Relaxed structures from a DFT study of an adlayer of dmbd on Ru/Si-terminated CsCl-type RuSi(110)

They can include metastable forms and reference structures, such as a clean host or a free molecule. Learned potentials proposed many of the starting structures, and made any amorphous part.

A slab (C18H30Ru32Si32), relaxed in rev-vdW-DF2 with the first 32 atoms held:
112
Lattice="10.1525 0 0 -3.3842 9.5719 0 0 0 25" pbc="T T F"
Ru 0.846 1.196 6
Si 3.384 1.196 6
Ru 5.922 1.196 6
Si 8.46 1.196 6
Si 0 3.59 6
Ru 2.538 3.59 6
Si 5.076 3.59 6
Ru 7.614 3.59 6
Ru -0.846 5.982 6
Si 1.692 5.982 6
Ru 4.23 5.982 6
Si 6.768 5.982 6
Si -1.692 8.375 6
Ru 0.846 8.375 6
Si 3.384 8.375 6
Ru 5.922 8.375 6
Si 0 0 8.072
Ru 2.538 0 8.072
Si 5.076 0 8.072
Ru 7.614 0 8.072
Ru -0.846 2.393 8.072
Si 1.692 2.393 8.072
Ru 4.23 2.393 8.072
Si 6.768 2.393 8.072
Si -1.692 4.786 8.072
Ru 0.846 4.786 8.072
Si 3.384 4.786 8.072
Ru 5.922 4.786 8.072
Ru -2.538 7.179 8.072
Si 0 7.179 8.072
Ru 2.538 7.179 8.072
Si 5.076 7.179 8.072
Ru 4.219 5.954 10.042
Ru 0.845 1.203 10.148
Ru 5.93 1.194 10.132
Ru 2.525 3.595 10.146
Ru 7.66 3.553 10.123
Ru -0.818 5.965 10.099
Ru 0.83 8.386 10.101
Ru 5.905 8.428 10.063
Si 0.008 3.584 10.241
Si 5.084 3.595 10.18
Si 1.697 5.986 10.177
Si 6.718 6.014 10.167
Si 3.406 8.331 10.201
Si -1.717 8.369 10.177
Si 3.384 1.189 10.259
Si 8.459 1.184 10.275
Ru 5.928 4.792 12.099
Si 8.414 4.829 12.125
Ru 2.572 7.133 12.116
Ru 7.552 7.181 12.091
Si 5.076 0.001 12.174
Si 1.73 2.363 12.159
Ru 4.229 2.41 12.25
Si 6.779 2.381 12.204
Si 3.424 4.809 12.208
Si -0.008 7.175 12.16
Ru -0.838 9.524 12.242
Si 6.748 9.529 12.225
Ru -0.808 2.408 12.321
Ru 0.786 4.833 12.301
Ru 4.174 9.48 12.276
Si 5.093 7.13 12.9
C 1.499 4.58 14.395
C -0.499 9.252 14.441
H 5.237 1.396 14.506
C -0.223 2.189 14.479
C 4.5 2.209 14.484
H 1.996 3.623 14.539
C 0.088 4.691 14.495
H 0.543 8.908 14.515
C 4.168 9.445 14.546
H 0.856 2.056 14.583
C -0.78 3.477 14.558
H 2.082 5.44 14.737
H -1.147 8.407 14.688
H 5.257 9.414 14.675
H 7.193 0.884 14.763
H 5.019 3.133 14.775
H 7.414 4.443 14.769
H -1.425 6.262 14.782
C 5.316 6.876 14.83
H 9.348 1.384 14.92
H 5.611 5.825 14.991
H 6.224 7.484 15.041
H 0.265 6.759 15.06
H 7.446 2.713 15.176
C 8.024 3.644 15.218
C -0.449 5.933 15.172
C 2.636 0.784 15.387
C 3.383 1.929 15.42
C 3.563 8.472 15.476
C 4.164 7.269 15.686
H 5.319 0.24 16.04
H -2.597 9.43 16.015
H 3.593 3.906 16.236
H 8.172 3.901 16.283
H -0.57 5.738 16.254
C 1.611 0.452 16.447
C 2.467 8.928 16.408
C 3.246 2.918 16.552
H 1.722 8.14 16.6
H 2.778 6.006 16.828
H 1.173 1.327 16.944
H 2.219 3.026 16.931
C 3.801 6.419 16.875
H 4.498 5.58 16.991
H -1.315 9.394 17.233
H 3.878 2.615 17.409
H 2.896 9.199 17.392
H 3.847 7.013 17.805

A slab (C24H40Ru32Si32), relaxed in rev-vdW-DF2 with the first 32 atoms held:
128
Lattice="10.1525 0 0 -3.3842 9.5719 0 0 0 25" pbc="T T F"
Ru 0.846 1.196 6
Si 3.384 1.196 6
Ru 5.922 1.196 6
Si 8.46 1.196 6
Si 0 3.59 6
Ru 2.538 3.59 6
Si 5.076 3.59 6
Ru 7.614 3.59 6
Ru -0.846 5.982 6
Si 1.692 5.982 6
Ru 4.23 5.982 6
Si 6.768 5.982 6
Si -1.692 8.375 6
Ru 0.846 8.375 6
Si 3.384 8.375 6
Ru 5.922 8.375 6
Si 0 0 8.072
Ru 2.538 0 8.072
Si 5.076 0 8.072
Ru 7.614 0 8.072
Ru -0.846 2.393 8.072
Si 1.692 2.393 8.072
Ru 4.23 2.393 8.072
Si 6.768 2.393 8.072
Si -1.692 4.786 8.072
Ru 0.846 4.786 8.072
Si 3.384 4.786 8.072
Ru 5.922 4.786 8.072
Ru -2.538 7.179 8.072
Si 0 7.179 8.072
Ru 2.538 7.179 8.072
Si 5.076 7.179 8.072
Ru 0.819 1.217 10.116
Ru 5.943 1.174 10.116
Ru 2.566 3.577 10.116
Ru 7.586 3.608 10.116
Ru -0.825 5.96 10.116
Ru 4.203 6.003 10.116
Ru 0.818 8.394 10.116
Ru 5.95 8.363 10.116
Si 3.383 1.197 10.231
Si 8.459 1.197 10.231
Si -0.013 3.582 10.212
Si 5.078 3.604 10.212
Si 1.69 5.983 10.231
Si 6.767 5.984 10.231
Si -1.69 8.39 10.212
Si 3.371 8.368 10.212
Si 0.003 0.002 12.198
Ru 2.491 0.087 12.249
Si 1.645 2.394 12.173
Ru 4.308 2.352 12.226
Si 6.752 2.437 12.173
Ru 9.208 2.409 12.249
Ru 0.911 4.726 12.226
Si 3.386 4.787 12.198
Si 8.46 4.783 12.199
Ru 5.874 4.873 12.249
Ru -2.46 7.137 12.226
Si -0.017 7.223 12.172
Ru 2.44 7.194 12.249
Si 5.029 7.179 12.172
Ru 4.295 9.512 12.225
Si 1.692 9.569 12.199
H 1.753 1.737 14.439
H 7.406 2.551 14.439
H 5.134 6.523 14.438
H 0.639 7.34 14.439
H 6.776 0.462 14.47
C 2.043 0.673 14.458
C 4.405 2.379 14.455
C 8.505 2.634 14.458
H 3.513 3.028 14.47
C 0.916 4.626 14.455
H 0.007 5.252 14.471
C 5.425 5.46 14.456
C -2.365 7.165 14.456
C 1.738 7.421 14.458
H 6.896 7.815 14.469
C 4.302 9.41 14.455
H 1.142 0.115 14.731
H 5.289 2.978 14.668
H 0.645 3.594 14.668
H 8.73 3.67 14.731
H 4.524 4.901 14.73
H -1.481 7.764 14.669
H 4.033 8.377 14.667
H 1.964 8.457 14.731
C 8.682 0.343 15.389
C 3.14 0.476 15.414
C 4.262 1.272 15.39
C 9.057 1.666 15.415
C 1.912 5.129 15.39
C 6.521 5.263 15.414
C 7.644 6.059 15.39
C 2.289 6.453 15.414
H 6.259 1.559 16.211
H 2.306 3.151 16.211
H -0.512 6.346 16.212
H 5.691 7.936 16.212
C 5.289 1.13 16.487
H -0.119 3.239 16.544
H 5.365 3.817 16.542
C 2.388 4.209 16.487
C -1.482 5.916 16.488
H 3.268 8.024 16.543
H -1.4 8.601 16.543
C 5.775 8.995 16.486
C -0.275 2.158 16.582
C 6.332 4.325 16.581
C 3.11 6.944 16.581
C -0.433 9.11 16.581
H 0.713 1.675 16.652
H 7.117 3.555 16.651
H 4.098 6.46 16.652
H 0.353 8.341 16.651
H 5.45 0.083 16.777
H 3.429 4.406 16.777
H -1.321 4.869 16.777
H 6.816 9.191 16.774
H 4.95 1.655 17.401
H 1.78 4.353 17.401
H -1.821 6.441 17.402
H 5.168 9.14 17.402
H 2.99 0.106 17.53
H 9.356 1.931 17.53
H 6.372 4.892 17.529
H 2.588 6.718 17.53

A slab (C24H40Ru32Si32), relaxed in rev-vdW-DF2 with the first 32 atoms held:
128
Lattice="10.1525 0 0 -3.3842 9.5719 0 0 0 25" pbc="T T F"
Ru 0.846 1.196 6
Si 3.384 1.196 6
Ru 5.922 1.196 6
Si 8.46 1.196 6
Si 0 3.59 6
Ru 2.538 3.59 6
Si 5.076 3.59 6
Ru 7.614 3.59 6
Ru -0.846 5.982 6
Si 1.692 5.982 6
Ru 4.23 5.982 6
Si 6.768 5.982 6
Si -1.692 8.375 6
Ru 0.846 8.375 6
Si 3.384 8.375 6
Ru 5.922 8.375 6
Si 0 0 8.072
Ru 2.538 0 8.072
Si 5.076 0 8.072
Ru 7.614 0 8.072
Ru -0.846 2.393 8.072
Si 1.692 2.393 8.072
Ru 4.23 2.393 8.072
Si 6.768 2.393 8.072
Si -1.692 4.786 8.072
Ru 0.846 4.786 8.072
Si 3.384 4.786 8.072
Ru 5.922 4.786 8.072
Ru -2.538 7.179 8.072
Si 0 7.179 8.072
Ru 2.538 7.179 8.072
Si 5.076 7.179 8.072
Ru 5.913 1.185 10.004
Ru 4.224 5.974 10.003
Ru 0.855 1.186 10.107
Ru 2.493 3.593 10.083
Ru 7.654 3.581 10.082
Ru -0.851 5.975 10.11
Ru 0.804 8.369 10.076
Ru 5.959 8.373 10.075
Si 3.41 1.195 10.198
Si 8.433 1.197 10.188
Si 5.095 3.595 10.174
Si 1.715 5.984 10.201
Si 6.736 5.98 10.193
Si -1.692 8.376 10.249
Si 3.401 8.381 10.173
Si 0.002 3.595 10.252
Ru 7.569 0.049 12.093
Ru 4.3 2.394 12.084
Ru 5.87 4.827 12.099
Ru 2.607 7.18 12.085
Ru 2.56 0.07 12.242
Ru -0.824 2.343 12.222
Si 1.732 2.485 12.156
Si 8.44 4.765 12.164
Ru 7.602 7.135 12.226
Si 0.031 7.273 12.16
Si 6.747 9.545 12.159
Ru 0.857 4.887 12.253
Si 3.341 4.675 12.64
Si 1.667 9.483 12.627
Si 6.852 2.501 12.739
Si 5.125 7.272 12.727
C -0.66 2.46 14.432
C -2.476 7.265 14.441
C 5.375 0.064 14.549
C 2.592 0.468 14.489
H 3.125 1.437 14.458
H -0.827 3.54 14.485
C 0.906 5.381 14.497
H 1.522 6.303 14.476
H -2.673 8.338 14.508
H 5.131 1.143 14.566
H 0.41 2.295 14.605
C 3.626 4.696 14.576
H 3.478 5.786 14.643
H -1.404 7.124 14.623
C 4.856 7.697 14.644
H 1.544 0.69 14.715
C 6.69 2.96 14.657
H 7.06 4.005 14.651
H -0.117 5.707 14.72
H 5.176 8.758 14.688
H 6.452 0.003 14.759
H 4.683 4.528 14.81
H 3.774 7.71 14.839
H 5.626 3.031 14.908
C 8.698 1.788 15.474
C 2.711 4.053 15.538
C 6.88 6.551 15.454
C -0.19 9.181 15.53
C 1.41 4.468 15.552
C 5.567 6.846 15.643
C 1.157 8.956 15.554
C 7.397 2.125 15.674
H 10.074 0.188 15.782
H -1.696 5.161 15.85
H 4.079 2.493 16.097
C 9.459 0.868 16.386
C 7.638 5.651 16.39
H -2.063 8.657 16.535
C 3.301 3.117 16.554
H -0.409 3.755 16.57
H 3.776 6.198 16.709
H 1.62 7.141 16.681
C 1.824 8.226 16.691
H 2.911 8.36 16.658
C -0.997 8.778 16.74
H 5.674 1.337 16.76
C 0.553 4.242 16.775
H 7.02 4.861 16.835
C 6.644 1.821 16.94
C 4.828 6.454 16.894
H 8.82 0.243 17.024
H 0.009 1.421 17.035
H 2.56 2.431 16.985
H 0.317 5.221 17.229
H -2.051 6.215 17.217
H -0.633 7.84 17.179
H 3.787 3.662 17.385
H 5.296 5.607 17.412
H 6.421 2.765 17.47
H 1.072 3.655 17.542
H -0.902 9.555 17.524
H 7.213 1.191 17.635
H 4.827 7.299 17.608
H 1.483 8.605 17.669

A slab (C24H40Ru32Si32), relaxed in rev-vdW-DF2 with the first 32 atoms held:
128
Lattice="10.1525 0 0 -3.3842 9.5719 0 0 0 25" pbc="T T F"
Ru 0.846 1.196 6
Si 3.384 1.196 6
Ru 5.922 1.196 6
Si 8.46 1.196 6
Si 0 3.59 6
Ru 2.538 3.59 6
Si 5.076 3.59 6
Ru 7.614 3.59 6
Ru -0.846 5.982 6
Si 1.692 5.982 6
Ru 4.23 5.982 6
Si 6.768 5.982 6
Si -1.692 8.375 6
Ru 0.846 8.375 6
Si 3.384 8.375 6
Ru 5.922 8.375 6
Si 0 0 8.072
Ru 2.538 0 8.072
Si 5.076 0 8.072
Ru 7.614 0 8.072
Ru -0.846 2.393 8.072
Si 1.692 2.393 8.072
Ru 4.23 2.393 8.072
Si 6.768 2.393 8.072
Si -1.692 4.786 8.072
Ru 0.846 4.786 8.072
Si 3.384 4.786 8.072
Ru 5.922 4.786 8.072
Ru -2.538 7.179 8.072
Si 0 7.179 8.072
Ru 2.538 7.179 8.072
Si 5.076 7.179 8.072
Ru 0.868 1.18 10.117
Ru 5.902 1.221 10.115
Ru 2.518 3.614 10.115
Ru 7.636 3.573 10.117
Ru -0.866 6.007 10.115
Ru 4.252 5.965 10.117
Ru 0.868 8.358 10.117
Ru 5.902 8.4 10.115
Si 3.391 1.211 10.226
Si 8.459 1.199 10.218
Si 0.007 3.604 10.226
Si 5.074 3.592 10.218
Si 1.69 5.985 10.218
Si 6.775 5.997 10.226
Si -1.694 8.378 10.218
Si 3.391 8.39 10.226
Si 5.071 0.015 12.17
Ru 7.546 0.047 12.244
Si 10.128 0.003 12.187
Ru -0.765 2.368 12.231
Si 1.687 2.408 12.17
Ru 4.162 2.44 12.244
Si 6.744 2.396 12.187
Si -1.697 4.801 12.17
Ru 0.777 4.833 12.244
Si 3.359 4.789 12.187
Ru 6.003 4.761 12.231
Si -0.025 7.182 12.187
Ru 2.619 7.154 12.231
Si 5.071 7.194 12.17
Ru 7.546 7.226 12.244
Ru -0.765 9.547 12.231
H 5.738 0.263 14.414
H 2.354 2.656 14.414
H -1.03 5.049 14.414
H 5.737 7.442 14.414
C 6.836 0.34 14.452
H 1.726 0.54 14.48
C -0.742 2.317 14.476
C 3.451 2.733 14.452
H 8.495 2.933 14.48
C 6.026 4.71 14.476
C 0.067 5.127 14.452
H 5.111 5.325 14.48
C 2.642 7.103 14.476
C 6.835 7.519 14.452
H 1.727 7.718 14.48
C -0.743 9.496 14.476
H 9.163 1.279 14.692
H 7.069 1.38 14.711
H 5.779 3.672 14.692
H 3.685 3.772 14.711
H 2.395 6.065 14.692
H 0.301 6.166 14.711
H -0.991 8.458 14.692
H 7.069 8.558 14.711
C 3.622 0.456 15.412
C 3.982 1.788 15.43
C 0.238 2.849 15.413
C 0.598 4.181 15.43
C 7.007 5.242 15.413
C 7.367 6.574 15.43
C 3.623 7.635 15.413
C 3.983 8.967 15.43
H 0.596 0.89 16.269
H 7.365 3.283 16.268
H 3.981 5.676 16.269
H 0.596 8.069 16.267
C 0.729 1.949 16.518
C 7.497 4.342 16.518
C 4.113 6.735 16.518
C 0.728 9.127 16.518
H 8.275 0.997 16.579
C 4.783 2.299 16.601
H 4.891 3.389 16.579
C 1.399 4.693 16.601
H 1.507 5.783 16.578
C -1.985 7.086 16.601
H -1.878 8.176 16.579
C 4.783 9.479 16.601
H 5.79 1.855 16.662
H 2.406 4.248 16.662
H -0.978 6.642 16.662
H 5.79 9.035 16.663
H 1.79 2.11 16.755
H 8.558 4.503 16.756
H 5.175 6.897 16.756
H 1.79 9.289 16.755
H 0.159 9.313 17.45
H 4.279 2.034 17.548
H 0.161 2.136 17.451
H 0.894 4.428 17.548
H 6.928 4.528 17.45
H 7.662 6.82 17.548
H 3.545 6.922 17.451
H 4.278 9.214 17.548

A slab (C24H40Ru32Si32), relaxed in rev-vdW-DF2 with the first 32 atoms held:
128
Lattice="10.1525 0 0 -3.3842 9.5719 0 0 0 25" pbc="T T F"
Ru 0.846 1.196 6
Si 3.384 1.196 6
Ru 5.922 1.196 6
Si 8.46 1.196 6
Si 0 3.59 6
Ru 2.538 3.59 6
Si 5.076 3.59 6
Ru 7.614 3.59 6
Ru -0.846 5.982 6
Si 1.692 5.982 6
Ru 4.23 5.982 6
Si 6.768 5.982 6
Si -1.692 8.375 6
Ru 0.846 8.375 6
Si 3.384 8.375 6
Ru 5.922 8.375 6
Si 0 0 8.072
Ru 2.538 0 8.072
Si 5.076 0 8.072
Ru 7.614 0 8.072
Ru -0.846 2.393 8.072
Si 1.692 2.393 8.072
Ru 4.23 2.393 8.072
Si 6.768 2.393 8.072
Si -1.692 4.786 8.072
Ru 0.846 4.786 8.072
Si 3.384 4.786 8.072
Ru 5.922 4.786 8.072
Ru -2.538 7.179 8.072
Si 0 7.179 8.072
Ru 2.538 7.179 8.072
Si 5.076 7.179 8.072
Ru 0.825 1.215 10.117
Ru 5.942 1.173 10.115
Ru 2.558 3.566 10.115
Ru 7.593 3.608 10.117
Ru -0.826 5.959 10.115
Ru 4.209 6.001 10.117
Ru 0.825 8.394 10.117
Ru 5.943 8.352 10.115
Si 3.387 1.196 10.218
Si 8.454 1.184 10.225
Si 0.002 3.589 10.218
Si 5.07 3.577 10.226
Si 1.686 5.97 10.226
Si 6.771 5.982 10.218
Si -1.698 8.363 10.226
Si 3.387 8.375 10.218
Ru 2.458 0.028 12.231
Si 5.101 -0.001 12.188
Ru 4.3 2.349 12.245
Si 1.717 2.393 12.188
Si 6.774 2.381 12.17
Ru 9.227 2.421 12.23
Ru 0.915 4.742 12.245
Si -1.667 4.785 12.188
Si 3.39 4.773 12.17
Ru 5.843 4.814 12.23
Ru -2.469 7.136 12.244
Si 0.006 7.166 12.17
Ru 2.458 7.207 12.23
Si 5.101 7.179 12.187
Ru 4.3 9.528 12.244
Si -3.378 9.559 12.171
H 6.104 2.138 14.416
H 2.718 4.532 14.416
H -0.665 6.926 14.415
H 6.105 9.316 14.415
C 2.431 0.086 14.476
H -0.036 1.862 14.481
C 5.006 2.061 14.453
C 9.201 2.477 14.476
H 6.733 4.255 14.482
C 1.621 4.455 14.454
C 5.818 4.871 14.476
H 3.347 6.647 14.48
C -1.763 6.849 14.453
C 2.433 7.264 14.476
H -0.038 9.042 14.48
C 5.007 9.239 14.452
H 4.77 1.023 14.713
H 2.679 1.124 14.691
H 1.385 3.417 14.714
H -0.705 3.515 14.691
H -1.997 5.81 14.714
H 6.066 5.909 14.691
H 4.772 8.201 14.712
H 2.681 8.302 14.691
C 7.86 0.614 15.43
C 8.22 1.946 15.412
C 4.475 3.009 15.43
C 4.836 4.341 15.412
C 1.09 5.402 15.431
C 1.451 6.734 15.412
C -2.293 7.795 15.431
C -1.933 9.127 15.413
H 1.096 1.514 16.269
H 7.864 3.905 16.269
H 4.483 6.3 16.267
H 1.097 8.694 16.266
C 0.961 0.456 16.518
C 7.73 2.846 16.518
C 4.347 5.242 16.517
C 0.962 7.636 16.517
C 7.06 0.103 16.602
H 3.564 1.409 16.579
C 3.673 2.499 16.601
H 0.179 3.803 16.58
C 0.287 4.893 16.601
H 6.95 6.194 16.581
C 7.059 7.284 16.603
H 3.566 8.585 16.579
H 6.054 0.549 16.665
H 2.667 2.945 16.663
H -0.719 5.338 16.661
H 6.053 7.729 16.666
H -0.1 0.296 16.755
H 6.669 2.686 16.755
H 3.284 5.084 16.752
H -0.1 7.477 16.753
H 4.913 5.053 17.45
H 1.529 7.449 17.449
H 1.529 0.269 17.451
H 7.567 0.367 17.548
H 8.299 2.658 17.45
H 4.179 2.764 17.548
H 0.792 5.159 17.549
H -2.587 7.548 17.549
